Relaxed structures: HfSi2 on CdZnTe2(110)

The contact is strained to fit the semiconductor's face, in one or more orientations, and the learned potential PET-MAD chose the terminations. DFT then relaxed each cell, with the semiconductor's middle held.

A periodic cell with two interfaces (Cd20Hf24Si38Te42Zn19), relaxed in r2SCAN:
143
Lattice="4.4678 6.3763 0 -8.9355 6.3763 0 -0.5275 -1.2497 44.0714" pbc="T T T"
Zn 0 0 1.117
Zn -4.468 6.376 1.117
Zn 0 6.376 1.117
Te -6.702 7.841 1.117
Te -2.234 7.841 1.117
Te 2.234 7.841 1.117
Cd -2.234 3.188 3.351
Cd 2.234 3.188 3.351
Te -4.468 4.912 3.351
Te 0 4.912 3.351
Cd -2.234 9.564 3.351
Te -4.468 11.288 3.351
Zn 0 0 5.585
Te -2.234 1.465 5.585
Zn -4.468 6.376 5.585
Zn 0 6.376 5.585
Te -6.702 7.841 5.585
Te -2.234 7.841 5.585
Cd -2.205 3.194 7.813
Cd 2.231 3.19 7.821
Te -4.47 4.889 7.78
Te 0.014 4.928 7.787
Te -4.447 11.262 7.795
Cd -2.228 9.52 7.87
Te -2.165 1.431 10.008
Zn -8.891 6.309 10.041
Zn -4.512 6.407 9.961
Zn 0.038 6.36 10.028
Te -2.254 7.797 10.106
Te -6.72 7.861 10.063
Cd -2.069 3.462 11.885
Te -4.54 4.768 12.036
Cd 2.193 3.328 12.206
Te 0.088 5.138 12.305
Te -4.426 11.3 12.317
Cd -2.282 9.393 12.453
Te -6.375 7.56 14.425
Zn -4.517 5.379 14.6
Zn -0.311 -0.279 14.821
Te -2.056 3.215 14.817
Te -1.388 8.077 14.981
Si 1.809 5.92 15.842
Si -4.178 10.295 15.902
Hf -0.868 5.403 16.246
Hf -3.986 7.596 16.295
Hf 2.168 3.272 16.364
Hf -4.17 3.81 16.92
Hf -1.191 1.614 17.011
Hf -7.235 6.011 16.97
Si 3.522 5.276 17.548
Si 0.651 7.421 17.463
Si -2.434 9.665 17.471
Si 0.352 3.985 18.145
Si -2.638 6.091 18.068
Si -5.586 8.244 18.232
Si -4.996 5.912 18.434
Si 0.997 1.694 18.5
Si -2 3.79 18.463
Si -0.682 8.85 19.147
Si 2.277 6.741 19.249
Si -3.632 10.986 19.243
Hf -0.419 6.081 19.691
Hf -3.362 8.199 19.715
Hf 2.562 3.942 19.768
Hf -3.695 4.568 20.405
Hf -0.713 2.436 20.456
Hf -6.664 6.687 20.466
Si -0.424 -0.339 21
Si -3.408 1.787 20.955
Si -6.384 3.909 20.958
Si 0.857 4.706 21.673
Si -2.103 6.827 21.653
Si -5.075 8.956 21.683
Si 1.501 2.41 22.023
Si -1.485 4.539 22.001
Si -4.45 6.67 22.01
Si -1.657 1.092 22.724
Si -4.631 3.215 22.687
Si -7.622 5.336 22.728
Hf 0.106 6.812 23.215
Hf -2.861 8.931 23.221
Hf 3.079 4.68 23.254
Hf -0.201 3.183 23.972
Hf -3.15 5.313 23.955
Hf -6.167 7.404 23.983
Si -5.845 4.636 24.434
Si 0.078 0.4 24.524
Si -2.892 2.54 24.46
Si 1.32 5.399 25.191
Si -1.638 7.476 25.151
Si -4.616 9.63 25.203
Si 1.997 3.116 25.507
Si -3.976 7.315 25.612
Si -1.022 5.175 25.677
Si -1.205 1.85 26.214
Si -4.116 3.963 26.176
Si -7.114 5.938 26.215
Hf -2.338 9.604 26.512
Hf 0.576 7.564 26.56
Hf 3.52 5.405 26.653
Hf -5.719 8.09 27.433
Hf 0.463 3.885 27.469
Hf -2.55 6.257 27.576
Zn -5.372 5.075 27.96
Te 0.54 1.09 28.368
Cd -2.667 3.018 28.388
Te -1.237 8.543 28.898
Cd 1.637 6.523 29.081
Te -5.73 10.319 29.159
Te -4.567 6.682 29.697
Te -1.094 4.71 29.833
Te 2.097 6.628 31.869
Zn 0.173 5.044 32.176
Te -5.03 3.92 33.839
Cd -3.058 2.007 33.925
Te -4.965 10.178 33.884
Te -0.594 3.602 34.153
Cd 1.84 2.284 34.606
Cd -2.721 8.769 34.589
Zn -4.963 5.04 36.195
Te 1.713 6.662 36.205
Zn -5.056 11.455 36.187
Zn -0.467 5.184 36.306
Te -7.233 6.514 36.299
Te -2.744 6.569 36.256
Cd -2.761 1.938 38.487
Te -4.995 3.662 38.487
Te -0.527 3.662 38.487
Cd -7.229 8.315 38.487
Cd -2.761 8.315 38.487
Te -4.995 10.038 38.487
Zn -4.995 5.127 40.721
Zn -0.527 5.127 40.721
Te -7.229 6.591 40.721
Te -2.761 6.591 40.721
Te 1.706 6.591 40.721
Zn -4.995 11.503 40.721
Cd -2.761 1.938 42.954
Te -4.995 3.662 42.954
Te -0.527 3.662 42.954
Cd -7.229 8.315 42.954
Cd -2.761 8.315 42.954
Te -4.995 10.038 42.954

A periodic cell with two interfaces (Cd18Hf36Si59Te40Zn17), relaxed in r2SCAN:
170
Lattice="4.4678 6.3763 0 -8.9355 6.3763 0 -2.1593 1.6815 47.3866" pbc="T T T"
Zn -4.468 6.376 1.117
Zn 0 6.376 1.117
Te -6.702 7.841 1.117
Te -2.234 7.841 1.117
Te 2.234 7.841 1.117
Zn -4.468 12.753 1.117
Cd -2.234 3.188 3.351
Te -4.468 4.912 3.351
Te 0 4.912 3.351
Cd -6.702 9.565 3.351
Cd -2.234 9.565 3.351
Te -4.468 11.288 3.351
Zn -4.468 6.376 5.585
Zn 0 6.376 5.585
Te -6.702 7.841 5.585
Te -2.234 7.841 5.585
Te 2.234 7.841 5.585
Zn -4.468 12.753 5.585
Te -4.365 4.794 7.55
Te -4.492 11.127 7.708
Cd -2.081 3.111 7.869
Te 0.043 4.963 7.872
Cd -2.162 9.492 7.897
Cd -6.811 9.468 7.952
Zn -4.451 6.43 9.615
Zn -8.988 6.505 9.583
Te -6.676 7.577 10.103
Te -2.342 7.876 10.331
Te -1.675 1.895 10.496
Cd -0.919 5.385 10.639
Te -4.471 4.17 10.944
Te -6.631 10.796 11.646
Hf -3.297 5.933 12.95
Hf -0.429 3.745 13.038
Hf -6.396 8.082 13.046
Hf -1.26 9.023 13.005
Si -6.005 5.384 13.072
Hf 1.845 7.024 13.056
Hf -4.197 11.198 13.189
Si -3.057 3.259 13.482
Si -0.719 6.434 13.578
Si -8.956 7.49 13.684
Si -3.846 8.565 13.672
Si -4.587 4.385 14.987
Si 0.836 5.289 14.973
Si -7.383 6.393 15.109
Si -5.411 9.727 15.057
Si -1.574 2.237 15.161
Si -2.268 7.499 15.176
Hf -1.892 4.88 15.888
Hf -4.857 7.024 15.923
Hf 0.313 8.03 15.893
Hf -7.905 9.054 15.921
Hf -2.681 10.132 15.917
Hf -5.591 12.355 15.932
Si -3.025 3.275 17.939
Si -0.78 6.446 17.947
Si -6.75 10.708 17.942
Si -0.416 3.804 17.963
Si -5.998 5.387 17.959
Si -3.398 5.905 17.96
Si 1.804 6.971 17.963
Si -8.975 7.514 17.971
Si -6.378 8.05 17.978
Si -3.776 8.584 17.961
Si -1.164 9.114 17.957
Si -4.144 11.234 17.976
Hf -1.54 2.206 20.052
Hf -4.512 4.324 20.059
Hf 0.699 5.386 20.06
Hf -7.492 6.45 20.063
Hf -2.276 7.509 20.054
Hf -5.266 9.645 20.063
Si -1.907 4.856 20.732
Si -4.886 6.985 20.736
Si 0.327 8.046 20.734
Si -7.869 9.107 20.734
Si -2.654 10.168 20.738
Si -5.632 12.3 20.734
Si -0.419 3.794 22.323
Si -3.393 5.922 22.322
Si 1.817 6.985 22.323
Si -6.378 8.051 22.323
Si -1.162 9.105 22.323
Si -4.147 11.235 22.324
Hf -3.02 3.263 23.028
Hf -6.003 5.388 23.004
Hf -0.784 6.448 23.037
Hf -8.987 7.517 23.035
Hf -3.77 8.578 23.024
Hf -6.758 10.71 23.034
Si -1.541 2.206 25.146
Si -4.513 4.33 25.113
Si -1.903 4.838 25.116
Si 0.702 5.39 25.14
Si -7.484 6.446 25.127
Si -4.9 6.966 25.088
Si -2.282 7.517 25.115
Si 0.34 8.045 25.118
Si -7.883 9.129 25.127
Si -5.26 9.642 25.114
Si -2.641 10.191 25.087
Si -5.649 12.313 25.124
Hf -0.447 3.779 27.232
Hf -3.394 5.922 27.158
Hf 1.831 7.022 27.229
Hf -6.379 8.034 27.173
Hf -1.17 9.116 27.153
Hf -4.132 11.242 27.175
Si -3.768 8.576 27.606
Si -0.739 6.429 27.908
Si -6.784 10.745 27.892
Si -5.912 5.312 28.147
Si -8.983 7.505 28.062
Si -3.133 3.327 28.165
Si -2.313 7.55 29.244
Si -5.213 9.619 29.213
Si -1.569 2.255 29.649
Si 0.689 5.361 29.631
Si -7.458 6.415 29.604
Si -4.524 4.319 30.15
Hf -1.913 4.964 30.137
Hf -7.83 9.07 30.087
Hf -4.789 7.071 30.164
Hf 0.27 7.974 30.206
Hf -2.705 10.065 30.193
Hf -5.636 12.33 30.224
Te -5.454 9.753 31.842
Te -2.242 7.469 32.134
Te -6.04 5.467 32.321
Te -8.504 7.335 32.298
Cd -0.241 4.299 32.543
Cd -3.149 3.687 32.554
Te 1.559 6.782 32.632
Zn -2.168 8.156 34.934
Te -4.352 9.665 35.049
Zn 2.275 7.961 35.145
Te 0.14 9.529 35.1
Te -8.893 9.525 35.185
Zn -6.541 8.462 35.686
Te -2.134 6.678 37.235
Cd -4.293 4.9 37.319
Cd 0.028 4.913 37.376
Te -6.593 6.549 37.44
Cd -4.361 11.198 37.372
Te -6.599 12.903 37.368
Zn -2.134 8.05 39.545
Te 0.094 9.534 39.547
Zn -2.153 1.675 39.565
Zn -6.62 8.073 39.615
Te -8.861 9.523 39.578
Te -4.372 9.502 39.607
Cd -4.393 4.87 41.802
Cd 0.075 4.87 41.802
Te -6.627 6.593 41.802
Te -2.159 6.593 41.802
Cd -4.393 11.246 41.802
Te -6.627 12.97 41.802
Zn -2.159 1.681 44.036
Zn -6.627 8.058 44.036
Zn -2.159 8.058 44.036
Te -8.861 9.522 44.036
Te -4.393 9.522 44.036
Te 0.075 9.522 44.036
Cd -4.393 4.87 46.27
Cd 0.075 4.87 46.27
Te -6.627 6.593 46.27
Te -2.159 6.593 46.27
Cd -4.393 11.246 46.27
Te -6.627 12.97 46.27

A periodic cell with two interfaces (Cd24Hf54Si90Te52Zn25), relaxed in r2SCAN:
245
Lattice="8.9355 6.3763 0 -8.9355 6.3763 0 3.6382 1.2536 49.2198" pbc="T T T"
Zn -4.468 6.376 1.117
Zn 0 6.376 1.117
Zn 4.468 6.376 1.117
Zn 8.936 6.376 1.117
Te -6.702 7.841 1.117
Te -2.234 7.841 1.117
Te 2.234 7.841 1.117
Te 6.702 7.841 1.117
Cd -2.234 3.188 3.351
Cd 2.234 3.188 3.351
Te -4.468 4.912 3.351
Te 0 4.912 3.351
Te 4.468 4.912 3.351
Cd -2.234 9.565 3.351
Cd 2.234 9.565 3.351
Te 0 11.288 3.351
Te 2.234 1.465 5.585
Zn -4.468 6.376 5.585
Zn 0 6.376 5.585
Zn 4.468 6.376 5.585
Zn 8.936 6.376 5.585
Te -2.234 7.841 5.585
Te 2.234 7.841 5.585
Te 6.702 7.841 5.585
Cd -2.241 3.233 7.766
Te -4.494 4.922 7.807
Te 0.025 4.907 7.808
Te 4.448 4.906 7.809
Cd 2.237 9.54 7.821
Cd -2.227 9.615 7.773
Te 0.026 11.295 7.804
Cd 2.237 3.144 7.855
Te -2.257 7.803 9.937
Te 6.719 7.829 9.944
Zn -4.514 6.377 10.038
Zn 0.001 6.444 9.979
Zn 4.523 6.353 10.046
Zn 8.945 6.327 10.07
Te 2.275 7.822 10.077
Te 2.206 1.511 10.161
Cd -2.326 3.437 11.874
Cd 2.228 9.877 11.948
Cd -2.182 9.553 12.066
Cd 2.213 3.326 12.337
Te 4.544 4.942 12.3
Te -0.026 5.07 12.259
Te -0.065 11.368 12.325
Te -4.508 5.125 12.363
Te 6.939 8.27 14.289
Zn 6.03 5.518 14.53
Zn -1.009 5.371 14.712
Te -2.467 8.371 14.753
Zn -3.394 4.145 14.883
Te 2.795 7.581 15.084
Te 1.952 2.668 15.197
Si 0.796 10.72 15.435
Hf -0.684 3.074 16.705
Hf 2.331 5.204 16.712
Hf 5.322 7.331 16.694
Hf 0.353 8.155 16.741
Hf 3.202 10.128 16.73
Hf -2.624 5.972 16.824
Hf -1.625 10.812 16.788
Hf 1.332 12.98 16.824
Hf -4.583 8.746 16.884
Si -0.103 5.599 17.439
Si -5.14 6.269 17.39
Si 7.814 6.964 17.406
Si 5.729 9.814 17.378
Si 4.769 4.847 17.492
Si -2.101 8.401 17.637
Si 0.831 10.52 17.754
Si 0.966 3.947 18.69
Si 3.678 6.473 18.715
Si 2.732 1.444 18.819
Si 1.991 8.845 18.758
Si 6.798 8.408 18.942
Si -4.114 4.866 18.985
Si -1.139 6.946 19.12
Si -3.117 9.846 19.113
Si -0.206 11.99 19.135
Hf 3.331 3.868 19.824
Hf -1.592 4.474 19.812
Hf 6.222 5.949 19.822
Hf 1.311 6.523 19.826
Hf -3.666 7.341 19.843
Hf 4.355 8.781 19.838
Hf 2.33 11.581 19.82
Hf 0.322 1.674 19.861
Hf -0.592 9.444 19.857
Si 1.832 2.734 21.938
Si 4.803 4.87 21.945
Si -0.153 5.545 21.945
Si -5.118 6.279 21.937
Si 7.78 6.987 21.943
Si 2.825 7.687 21.934
Si -2.137 8.395 21.937
Si 5.812 9.82 21.938
Si 0.849 10.518 21.942
Si -0.64 3.086 21.981
Si 2.332 5.202 21.981
Si -2.632 5.912 21.961
Si 5.298 7.345 21.984
Si 0.36 8.023 21.969
Si -4.637 8.761 21.964
Si 3.322 10.165 21.966
Si -1.651 10.886 21.965
Si 1.338 13.007 21.974
Hf 0.84 4.144 24.112
Hf -4.124 4.859 24.093
Hf 3.816 6.279 24.107
Hf -1.149 6.98 24.09
Hf -6.11 7.691 24.095
Hf 6.796 8.399 24.101
Hf 1.832 9.104 24.097
Hf -3.13 9.815 24.088
Hf -0.157 11.936 24.095
Si 3.323 3.794 24.901
Si -1.644 4.502 24.902
Si 6.299 5.919 24.902
Si 1.332 6.626 24.9
Si -3.629 7.336 24.898
Si 9.276 8.041 24.901
Si 4.316 8.757 24.9
Si -0.652 9.459 24.902
Si 2.33 11.586 24.898
Si 4.311 2.374 26.471
Si -0.652 3.083 26.474
Si 7.295 4.503 26.475
Si 2.328 5.21 26.475
Si -2.637 5.918 26.471
Si 10.272 6.627 26.47
Si 5.306 7.339 26.472
Si 0.34 8.041 26.475
Si 3.325 10.172 26.473
Hf 1.829 2.729 27.288
Hf 4.812 4.855 27.278
Hf -0.154 5.561 27.283
Hf -5.117 6.272 27.29
Hf 7.787 6.985 27.288
Hf 2.824 7.691 27.279
Hf -2.145 8.397 27.274
Hf 5.804 9.815 27.293
Hf 0.842 10.524 27.272
Si 2.821 1.309 29.449
Si 5.806 3.434 29.44
Si 3.329 3.792 29.409
Si 0.85 4.153 29.444
Si -1.648 4.51 29.418
Si 8.79 5.562 29.432
Si 6.289 5.917 29.411
Si 3.815 6.273 29.437
Si 1.342 6.63 29.408
Si -1.155 6.982 29.436
Si -3.624 7.337 29.415
Si 9.28 8.037 29.415
Si 6.784 8.394 29.449
Si 4.303 8.757 29.412
Si 1.825 9.109 29.438
Si -0.649 9.46 29.379
Si 2.322 11.585 29.413
Si 4.816 11.237 29.454
Hf 4.286 2.343 31.544
Hf -0.653 3.088 31.528
Hf 7.38 4.511 31.517
Hf 0.253 8.025 31.518
Hf 3.348 10.201 31.543
Hf 2.407 5.239 31.558
Hf -2.609 5.969 31.598
Hf 10.247 6.581 31.586
Hf 5.219 7.316 31.568
Si 7.715 7.025 32.313
Si -0.075 5.507 32.359
Si 1.831 2.746 32.46
Si -5.116 6.272 32.482
Si 5.801 9.824 32.454
Si 5 4.614 32.621
Si 0.972 10.275 32.647
Si 2.616 7.939 32.65
Si -2.279 8.649 32.68
Si 3.808 6.267 33.64
Si 8.712 5.505 33.697
Si -1.065 7.045 33.724
Si 6.798 8.372 34.023
Si 2.902 1.326 34.083
Si 0.833 4.169 34.104
Si 4.752 11.216 34.087
Hf -1.644 4.582 34.647
Hf 6.238 5.853 34.633
Hf 9.293 7.963 34.587
Hf 2.218 11.549 34.637
Hf 3.354 3.895 34.7
Hf 1.385 6.669 34.689
Hf -3.495 7.345 34.684
Hf 4.283 8.631 34.705
Hf -0.649 9.454 34.828
Si 8.788 5.626 36.01
Si 3.829 6.262 35.992
Si -1.085 6.814 36.065
Te 5.777 3.375 36.352
Te 1.897 9.219 36.386
Zn -5.628 7.012 36.698
Te 1.657 2.73 37.028
Te 6.112 9.535 36.984
Zn 7.889 7.631 37.145
Te 3.642 6.289 39.073
Te -0.803 6.381 39.115
Cd 1.48 10.741 39.08
Cd 5.767 4.506 39.202
Cd 1.38 4.645 39.228
Te 3.644 12.531 39.236
Te 8.131 6.107 39.313
Cd 5.988 11.02 39.392
Te 1.386 2.772 41.369
Zn -0.818 7.634 41.41
Zn 3.65 7.588 41.376
Zn -5.348 7.66 41.425
Te -3.084 9.093 41.369
Te 1.426 9.097 41.372
Te 5.88 9.085 41.421
Zn 8.121 7.674 41.47
Cd 1.404 4.442 43.635
Cd 5.872 4.442 43.635
Te -0.83 6.165 43.635
Te 3.638 6.165 43.635
Te 8.106 6.165 43.635
Cd 1.404 10.818 43.635
Cd 5.872 10.818 43.635
Te 3.638 12.542 43.635
Te 1.404 2.718 45.869
Zn -5.297 7.63 45.869
Zn -0.83 7.63 45.869
Zn 3.638 7.63 45.869
Zn 8.106 7.63 45.869
Te -3.063 9.095 45.869
Te 1.404 9.095 45.869
Te 5.872 9.095 45.869
Cd 1.404 4.442 48.103
Cd 5.872 4.442 48.103
Te -0.83 6.165 48.103
Te 3.638 6.165 48.103
Te 8.106 6.165 48.103
Cd 1.404 10.818 48.103
Cd 5.872 10.818 48.103
Te 3.638 12.542 48.103

A periodic cell with two interfaces (Cd20Hf37Si59Te43Zn19), relaxed in r2SCAN:
178
Lattice="4.4678 6.3763 0 -8.9355 6.3763 0 -0.9567 2.8702 51.0692" pbc="T T T"
Zn -4.468 6.376 1.117
Zn 0 6.376 1.117
Te -6.702 7.841 1.117
Te -2.234 7.841 1.117
Te 2.234 7.841 1.117
Zn -4.468 12.753 1.117
Cd -2.234 3.188 3.351
Te -4.468 4.912 3.351
Te 0 4.912 3.351
Cd -6.702 9.565 3.351
Cd -2.234 9.564 3.351
Te -4.468 11.288 3.351
Zn -4.468 6.376 5.585
Zn 0 6.376 5.585
Te -6.702 7.841 5.585
Te -2.234 7.841 5.585
Te 2.234 7.841 5.585
Zn -4.468 12.753 5.585
Cd -2.228 3.193 7.811
Te -4.463 4.922 7.821
Te 0.013 4.897 7.756
Cd -6.698 9.547 7.836
Cd -2.225 9.568 7.817
Te -4.468 11.287 7.839
Zn 0.03 6.316 9.982
Zn -4.47 6.407 10.046
Te -2.214 7.824 10.025
Te 2.235 7.84 10.037
Zn -4.476 12.798 10.039
Te -6.705 7.849 10.095
Cd -2.182 3.451 11.979
Cd -2.241 9.725 12.061
Te 0.05 5.058 12.221
Te -4.478 5.023 12.295
Cd -6.731 9.654 12.257
Te -4.466 11.408 12.435
Te -6.414 7.844 14.708
Te -2.382 8.513 14.73
Te -2.119 3.034 14.918
Zn -3.847 5.055 15.04
Hf -4.717 10.056 15.088
Te 1.717 5.396 15.428
Hf -4.151 7.103 16.941
Hf -1.081 4.842 17.136
Hf 1.119 7.995 17.143
Hf -1.948 10.21 17.141
Hf -7.124 9.188 17.215
Hf -4.876 12.343 17.282
Si -3.778 4.361 17.564
Si -1.505 7.493 17.648
Si -6.727 6.457 17.662
Si -4.512 9.715 17.733
Si -0.759 2.219 17.784
Si 1.435 5.421 18.114
Si -2.649 5.911 19.167
Si -5.593 8.037 19.195
Si -0.408 9.11 19.204
Si -3.379 11.224 19.281
Si 0.299 3.782 19.395
Si 2.593 7.018 19.395
Hf -2.285 3.261 20.042
Hf -5.218 5.379 20.016
Hf -8.218 7.525 20.047
Hf -3.025 8.558 20.005
Hf -0.069 6.478 20.091
Hf -5.978 10.685 20.081
Si -0.795 2.213 22.146
Si -3.771 4.326 22.129
Si -1.165 4.855 22.108
Si -6.723 6.436 22.111
Si -4.139 6.985 22.082
Si -1.548 7.519 22.133
Si 1.073 8.055 22.11
Si -7.105 9.101 22.103
Si -4.495 9.615 22.133
Si -1.891 10.165 22.088
Si -4.877 12.309 22.103
Si 1.446 5.389 22.155
Hf 0.336 3.798 24.191
Hf -2.655 5.919 24.19
Hf 2.561 6.975 24.194
Hf -5.627 8.029 24.189
Hf -0.421 9.102 24.188
Hf -3.383 11.233 24.175
Si -2.276 3.261 24.903
Si -5.252 5.383 24.9
Si -0.046 6.45 24.909
Si -8.233 7.511 24.901
Si -3.027 8.574 24.9
Si -5.989 10.691 24.9
Si -1.161 4.856 26.426
Si -4.141 6.983 26.43
Si 1.073 8.045 26.426
Si -7.112 9.1 26.426
Si -1.905 10.167 26.423
Si -4.88 12.293 26.426
Hf -0.782 2.2 27.14
Hf -3.768 4.33 27.14
Hf 1.448 5.382 27.139
Hf -6.744 6.443 27.135
Hf -1.536 7.508 27.141
Hf -4.509 9.641 27.135
Si -2.278 3.257 29.23
Si 0.335 3.79 29.193
Si -5.266 5.39 29.24
Si -2.654 5.921 29.187
Si -0.047 6.448 29.229
Si 2.57 6.97 29.184
Si -8.223 7.499 29.237
Si -5.627 8.045 29.203
Si -3.03 8.581 29.238
Si -0.42 9.115 29.188
Si -5.992 10.692 29.237
Si -3.392 11.228 29.188
Hf -1.165 4.853 31.279
Hf -4.127 6.975 31.268
Hf 1.077 8.043 31.271
Hf -7.129 9.109 31.278
Hf -1.918 10.174 31.291
Hf -4.874 12.279 31.287
Si -0.793 2.167 32.032
Si -3.78 4.315 32.037
Si 1.445 5.378 32.024
Si -1.523 7.536 32.03
Si -6.714 6.507 32.177
Si -4.547 9.557 32.162
Si -2.731 5.927 33.524
Si 0.361 3.738 33.565
Si 2.501 6.904 33.6
Si -0.395 9.112 33.644
Si -3.415 11.204 33.581
Hf -2.25 3.199 34.124
Hf -5.296 5.389 34.119
Hf -0.14 6.39 34.118
Hf -6.005 10.618 34.112
Hf -8.286 7.479 34.196
Hf -2.996 8.55 34.2
Te -5.656 8.006 35.627
Cd -2.887 5.109 36.29
Cd 1.637 5.904 36.448
Te 3.394 8.251 36.526
Te -1.356 7.581 36.588
Te -3.196 10.811 38.438
Zn -1.123 9.219 38.84
Zn -0.956 2.985 38.926
Te -3.318 4.251 38.933
Te -7.613 10.798 38.853
Zn -5.309 9.593 39.241
Cd -3.19 12.315 40.812
Te -5.349 14.159 41.048
Cd -3.217 6.052 41.078
Cd 1.301 6.159 41.07
Te -5.458 7.753 41.073
Te -1.005 7.762 41.058
Te -3.198 10.747 43.2
Zn -0.933 2.874 43.266
Te -3.196 4.304 43.282
Zn -5.422 9.265 43.28
Zn -0.99 9.253 43.265
Te -7.652 10.735 43.254
Cd -3.191 6.058 45.484
Cd 1.277 6.058 45.484
Te -5.425 7.782 45.484
Te -0.957 7.782 45.484
Cd -3.191 12.435 45.484
Te -5.425 14.158 45.484
Zn -0.957 2.87 47.718
Te -3.191 4.335 47.718
Zn -5.425 9.246 47.718
Zn -0.957 9.246 47.718
Te -7.658 10.711 47.718
Te -3.191 10.711 47.718
Cd -3.191 6.058 49.952
Cd 1.277 6.058 49.952
Te -5.425 7.782 49.952
Te -0.957 7.782 49.952
Cd -3.191 12.435 49.952
Te -5.425 14.158 49.952
